Relaxed structures: P42/mnm IrO2(110) on Pm-3m ZrRh3(100)

4 cells of IrO2(110) on 5 of ZrRh3(100), with [1-1-2] along [012]; the film is strained by −1.8% and −1.9% in the plane and +0.9% along its normal. The learned potential PET-MAD placed the film on the substrate, for up to three pairs of terminations. DFT then relaxed up to 6 Å on each side of the interface, with the rest of the substrate held and the rest of the film rigid, and the same atoms of each slab alone.

The interface (32 Ir, 64 O, 45 Rh and 15 Zr atoms), relaxed in r2SCAN+rVV10:
156
Lattice="3.9219 7.8438 0 -7.8438 3.9219 0 0 0 38.4" pbc="T T F"
Rh -3.92 1.96 7.612
Rh 0.002 1.96 7.612
Rh -5.881 3.916 7.612
Rh -1.959 3.916 7.612
Rh -3.92 5.882 7.612
Rh 0.002 5.882 7.612
Rh -5.881 7.838 7.612
Rh -1.959 7.838 7.612
Rh 1.963 7.838 7.612
Rh -3.92 9.804 7.612
Rh -1.961 1.96 9.433
Rh -5.883 5.881 9.433
Rh -1.961 5.881 9.433
Rh 1.961 5.881 9.433
Rh -1.961 9.803 9.433
Zr 0.001 0.001 9.459
Zr -3.921 3.923 9.459
Zr 0.001 3.923 9.459
Zr -3.921 7.845 9.459
Zr 0.001 7.845 9.459
Rh 0.001 1.96 11.403
Rh -5.883 3.919 11.404
Rh -1.961 3.919 11.404
Rh -3.921 5.881 11.403
Rh 0.001 5.881 11.403
Rh -5.883 7.841 11.404
Rh -1.961 7.841 11.404
Rh 1.961 7.841 11.404
Rh -3.921 9.803 11.403
Rh 0.001 9.803 11.403
Zr -3.925 3.923 13.341
Rh -5.887 5.88 13.345
Rh -1.959 5.89 13.338
Rh 1.953 5.871 13.345
Rh -1.959 9.801 13.332
Zr -3.916 11.759 13.34
Rh -1.961 1.957 13.353
Zr -0.011 3.911 13.35
Zr -3.931 7.848 13.36
Zr 0.007 7.843 13.36
Rh 0.008 1.968 15.319
Rh -5.882 3.915 15.33
Rh -1.977 3.941 15.32
Rh 1.928 3.961 15.323
Rh -3.9 5.846 15.295
Rh -0.002 5.852 15.32
Rh -1.959 7.818 15.312
Rh 2 7.813 15.303
Rh -3.937 9.846 15.328
Rh -0.017 9.804 15.307
Rh -1.952 1.934 17.096
Rh -5.827 5.935 17.057
Rh -2.007 9.732 17.107
Zr 0.089 7.763 17.19
Zr -3.972 7.874 17.165
Rh -2.123 5.862 17.294
Zr -3.914 3.849 17.436
Zr -0.19 4.002 17.399
Rh 2.117 5.993 17.373
Zr -7.771 3.991 17.46
O -5.783 3.945 18.619
O 0.206 5.947 18.624
O 1.192 2.996 18.705
O -0.862 8.87 18.711
O -0.167 0.871 19.535
O -1.145 3.857 19.499
Ir -1.828 1.982 19.603
O -3.477 3.12 19.584
Ir -2.787 4.987 19.727
Ir 3.055 6.842 19.839
O -2.143 6.817 19.869
Ir -3.776 7.891 19.862
O 1.47 7.997 19.895
Ir 0.671 4.463 20.033
Ir -6.205 5.445 20.014
O -4.396 6.07 20.01
Ir -0.345 7.399 20.035
O -3.16 9.705 19.999
Ir -1.362 10.326 20.017
O 2.472 5.031 20.261
O 1.076 2.963 21.239
O -5.744 3.963 21.226
O 0.127 5.921 21.248
O -0.82 8.877 21.243
O -1.769 2.032 21.884
O -2.768 4.931 21.919
O 3.163 6.959 21.954
O -3.713 7.901 22.032
O 0.515 1.154 23.195
O -4.083 2.882 23.171
Ir 1.155 2.997 23.194
Ir -2.271 3.481 23.156
Ir -5.708 3.976 23.189
O -0.466 4.09 23.192
O 1.801 4.848 23.196
O -5.064 5.823 23.184
Ir 0.176 5.938 23.199
Ir -3.253 6.42 23.19
O -1.445 7.027 23.209
O 0.821 7.789 23.175
Ir 2.628 8.405 23.164
Ir -0.805 8.879 23.199
Ir -4.232 9.373 23.196
O -2.425 9.973 23.211
O -1.785 2.016 24.423
O -2.765 4.958 24.423
O 3.118 6.919 24.423
O -3.746 7.899 24.423
O 1.16 2.998 25.15
O -5.703 3.979 25.15
O 0.179 5.94 25.15
O -0.801 8.881 25.15
O -0.163 0.925 26.377
Ir -1.784 2.02 26.392
O -3.408 3.112 26.415
O -1.143 3.866 26.377
Ir 0.667 4.468 26.389
Ir -2.764 4.961 26.392
O 2.475 5.072 26.415
Ir -6.197 5.449 26.389
O -4.388 6.053 26.415
O -2.124 6.808 26.377
Ir 3.119 6.922 26.392
Ir -0.314 7.41 26.389
Ir -3.744 7.903 26.392
O 1.495 8.014 26.415
O -3.104 9.749 26.377
Ir -1.294 10.351 26.389
O 1.119 2.986 27.605
O -5.745 3.966 27.605
O 0.138 5.927 27.605
O -0.842 8.869 27.605
O -1.753 2.034 28.346
O -2.733 4.976 28.346
O 3.15 6.937 28.346
O -3.714 7.917 28.346
Ir 1.193 3.016 29.529
Ir -5.671 3.996 29.529
Ir 0.212 5.957 29.529
Ir -0.768 8.899 29.529
O -4.057 2.899 29.636
Ir -2.241 3.507 29.62
O 1.826 4.86 29.636
O -5.037 5.84 29.636
Ir -3.221 6.448 29.62
O 0.846 7.801 29.636
Ir 2.662 8.409 29.62
Ir -4.202 9.39 29.62
O 0.559 1.169 29.668
O -0.421 4.111 29.668
O -1.402 7.052 29.668
O -2.382 9.993 29.668
O -1.763 2.031 30.791
O -2.744 4.973 30.791
O 3.139 6.934 30.791
O -3.724 7.914 30.791

The strained slab of P42/mnm IrO2(110) alone (32 Ir and 64 O atoms), relaxed in r2SCAN+rVV10:
96
Lattice="3.9219 7.8438 0 -7.8438 3.9219 0 0 0 25.6" pbc="T T F"
O 1.179 3.011 6.777
O -5.684 3.991 6.776
O 0.199 5.953 6.776
O -0.782 8.894 6.776
O -3.375 3.127 7.947
O 2.508 5.088 7.947
O -4.355 6.068 7.947
O 1.528 8.029 7.947
O -0.139 0.937 7.971
O -1.119 3.879 7.971
Ir 0.695 4.484 7.966
Ir -6.168 5.464 7.966
O -2.1 6.82 7.971
Ir -0.286 7.425 7.966
O -3.08 9.762 7.971
Ir -1.266 10.367 7.966
Ir -1.755 2.033 8.052
Ir -2.735 4.974 8.052
Ir 3.148 6.935 8.052
Ir -3.716 7.916 8.052
O 1.173 3.009 9.224
O -5.69 3.989 9.224
O 0.193 5.95 9.224
O -0.788 8.892 9.224
O -1.852 1.999 9.972
O -2.833 4.94 9.972
O 3.05 6.901 9.972
O -3.813 7.882 9.972
O 0.505 1.151 11.168
O -4.102 2.884 11.203
Ir 1.145 2.999 11.183
Ir -2.288 3.488 11.199
Ir -5.718 3.979 11.183
O -0.476 4.092 11.168
O 1.781 4.845 11.203
O -5.082 5.825 11.203
Ir 0.165 5.94 11.183
Ir -3.268 6.429 11.199
O -1.456 7.034 11.168
O 0.801 7.786 11.203
Ir 2.614 8.39 11.199
Ir -0.815 8.882 11.183
Ir -4.249 9.371 11.199
O -2.437 9.975 11.168
O -1.796 2.018 12.436
O -2.776 4.959 12.436
O 3.107 6.92 12.436
O -3.757 7.9 12.436
O 1.149 2.999 13.163
O -5.715 3.98 13.163
O 0.168 5.941 13.163
O -0.812 8.882 13.163
O -0.174 0.926 14.39
Ir -1.795 2.021 14.405
O -3.419 3.113 14.428
O -1.154 3.867 14.39
Ir 0.656 4.469 14.402
Ir -2.775 4.963 14.405
O 2.464 5.074 14.428
Ir -6.208 5.45 14.402
O -4.4 6.054 14.428
O -2.135 6.809 14.39
Ir 3.108 6.923 14.405
Ir -0.325 7.411 14.402
Ir -3.756 7.904 14.405
O 1.483 8.015 14.428
O -3.115 9.75 14.39
Ir -1.305 10.352 14.402
O 1.107 2.987 15.618
O -5.756 3.967 15.618
O 0.127 5.928 15.618
O -0.854 8.87 15.618
O -1.764 2.036 16.359
O -2.744 4.977 16.359
O 3.138 6.938 16.359
O -3.725 7.919 16.359
Ir 1.181 3.017 17.542
Ir -5.682 3.998 17.542
Ir 0.201 5.959 17.542
Ir -0.78 8.9 17.542
O -4.068 2.9 17.649
Ir -2.252 3.508 17.633
O 1.815 4.861 17.649
O -5.049 5.841 17.649
Ir -3.232 6.449 17.633
O 0.834 7.802 17.649
Ir 2.651 8.411 17.633
Ir -4.213 9.391 17.633
O 0.548 1.17 17.681
O -0.432 4.112 17.681
O -1.413 7.053 17.681
O -2.393 9.995 17.681
O -1.774 2.033 18.804
O -2.755 4.974 18.804
O 3.128 6.935 18.804
O -3.735 7.915 18.804

The interface (32 Ir, 64 O, 45 Rh and 15 Zr atoms), relaxed in r2SCAN+rVV10:
156
Lattice="3.9219 7.8438 0 -7.8438 3.9219 0 0 0 38.4" pbc="T T F"
Rh -1.961 1.96 7.591
Rh -5.883 5.882 7.591
Rh -1.961 5.882 7.591
Rh 1.961 5.882 7.591
Rh -1.961 9.804 7.591
Zr -7.843 3.921 7.664
Zr -3.921 3.921 7.664
Zr 0.001 3.921 7.664
Zr -3.921 7.843 7.664
Zr 0.001 7.843 7.664
Rh -0.001 1.96 9.507
Rh -5.884 3.922 9.508
Rh -1.962 3.921 9.508
Rh 1.96 3.922 9.508
Rh -3.923 5.882 9.507
Rh -0.001 5.882 9.507
Rh -1.962 7.843 9.508
Rh 1.96 7.843 9.508
Rh -3.923 9.804 9.507
Rh -0.001 9.804 9.507
Zr -0.002 0.001 11.492
Rh -1.961 1.961 11.474
Zr -3.924 3.923 11.492
Zr -0.002 3.923 11.492
Rh -5.883 5.883 11.474
Rh -1.961 5.883 11.474
Rh 1.961 5.883 11.474
Zr -3.924 7.845 11.492
Zr -0.002 7.845 11.492
Rh -1.961 9.805 11.474
Rh -0.02 1.963 13.411
Rh -5.89 3.928 13.416
Rh -3.907 5.885 13.406
Rh -0.011 5.885 13.431
Rh -5.879 7.837 13.415
Rh 1.96 7.831 13.431
Rh -1.965 7.859 13.438
Rh 0.011 9.797 13.431
Rh -1.963 3.921 13.468
Rh -3.925 9.808 13.482
Zr 0.007 0.095 15.385
Rh -1.985 1.893 15.426
Zr -4.001 3.944 15.37
Zr 0.068 3.899 15.381
Rh -5.881 5.893 15.358
Rh -1.952 5.925 15.406
Rh 1.913 5.886 15.379
Zr -3.921 7.759 15.388
Zr -0.008 7.838 15.409
Rh -1.905 9.8 15.387
Rh -1.982 3.895 17.015
Rh -3.916 9.83 17.027
Rh -5.802 3.907 17.329
Rh 1.897 3.967 17.335
Rh -3.936 1.983 17.448
Rh 0.274 1.972 17.448
Rh -0.005 5.827 17.352
Rh -4.198 5.907 17.448
Rh 1.857 7.738 17.351
Rh -1.853 7.96 17.361
O -1.018 1.062 18.756
O -2.971 6.93 18.779
O -1.909 4.07 18.89
O -3.954 9.896 18.904
O -3.344 1.96 19.648
Ir -4.987 3.035 19.837
Ir 0.931 4.994 19.841
Ir -5.944 5.971 19.829
O 1.562 6.843 19.848
Ir -0.071 7.939 19.828
O -4.319 4.867 19.919
O -0.7 6.082 19.941
O -5.293 7.819 19.891
Ir -1.526 2.539 20.033
O 0.295 3.152 20.007
O -6.592 4.132 20.034
O -1.687 9.034 19.977
Ir -2.502 5.48 20.076
Ir 3.372 7.449 20.066
Ir -3.493 8.409 20.069
O -1.093 1.059 21.26
O -2.05 3.985 21.276
O -3.023 6.94 21.279
O -4.011 9.88 21.281
O -4.935 3.03 21.926
O 0.924 4.999 21.924
O -5.926 5.977 21.917
O -0.04 7.941 21.898
Ir -1.047 1.067 23.203
O -2.666 2.159 23.201
O -0.402 2.913 23.189
Ir 1.409 3.518 23.167
O -7.265 3.896 23.186
Ir -2.024 4.004 23.211
Ir -5.452 4.498 23.167
O -3.644 5.101 23.205
O -1.383 5.854 23.189
Ir 0.43 6.461 23.164
Ir -3.005 6.948 23.213
O 2.238 7.063 23.2
O -4.627 8.044 23.205
O -2.364 8.797 23.192
Ir -0.554 9.4 23.166
Ir -3.987 9.891 23.214
O -4.966 3.027 24.427
O 0.917 4.988 24.427
O -5.946 5.969 24.427
O -0.063 7.93 24.427
O -1.041 1.068 25.154
O -2.021 4.009 25.154
O -3.002 6.951 25.154
O -3.982 9.892 25.154
O -3.344 1.936 26.381
Ir -1.534 2.538 26.393
Ir -4.965 3.031 26.396
O 0.274 3.142 26.419
O -6.589 4.123 26.419
O -4.324 4.877 26.381
Ir 0.918 4.992 26.396
Ir -2.514 5.479 26.393
Ir -5.945 5.973 26.396
O -0.706 6.084 26.419
O 1.559 6.838 26.381
Ir 3.369 7.44 26.393
O -5.305 7.819 26.381
Ir -0.062 7.933 26.396
Ir -3.495 8.421 26.393
O -1.687 9.025 26.419
O -1.082 1.056 27.609
O -2.063 3.997 27.609
O -3.043 6.938 27.609
O -4.024 9.88 27.609
O -4.934 3.046 28.35
O 0.949 5.007 28.35
O -5.914 5.987 28.35
O -0.031 7.948 28.35
Ir -1.008 1.086 29.533
Ir -1.989 4.027 29.533
Ir -2.969 6.968 29.533
Ir -3.95 9.91 29.533
O -0.375 2.929 29.64
Ir 1.442 3.538 29.624
O -7.238 3.91 29.64
Ir -5.422 4.518 29.624
O -1.355 5.871 29.64
Ir 0.461 6.479 29.624
O -2.336 8.812 29.64
Ir -0.519 9.421 29.624
O -2.622 2.18 29.672
O -3.602 5.122 29.672
O 2.281 7.083 29.672
O -4.583 8.063 29.672
O -4.944 3.042 30.795
O 0.939 5.003 30.795
O -5.925 5.984 30.795
O -0.042 7.945 30.795
